Relaxed point defects in Sm5SbPt2 (I4/mcm)

Each is one defect in a periodic cell, named by the atoms that it adds and removes. Nearby atoms may have rearranged, and its site needn't be the most stable one. Unless it was free, the lattice is the bulk crystal's, which may come from another functional.

One interstitial H atom (HPt4Sb2Sm10), relaxed in r2SCAN with the lattice free:
17
Lattice="-7.9591 0 0 0 -7.9591 0 11.9386 11.9386 6.8556" pbc="T T T"
Pt -2.877 -6.875 0.019
Sm -3.974 -3.992 0.006
Pt -5.071 -1.11 0.019
Sm 0.006 -0.013 0.006
Sm 1.245 -2.754 1.881
Sm -2.727 -1.26 1.911
Sm 2.738 1.234 1.911
Sm -1.233 2.728 1.881
Sb 0.006 -0.013 3.434
H 3.985 -0.013 3.434
Sb 3.985 3.967 3.434
Sm 5.232 1.234 4.956
Sm 1.245 2.728 4.986
Sm 6.726 5.206 4.986
Sm 2.738 6.699 4.956
Pt 5.082 6.849 6.848
Pt 10.847 9.043 6.848
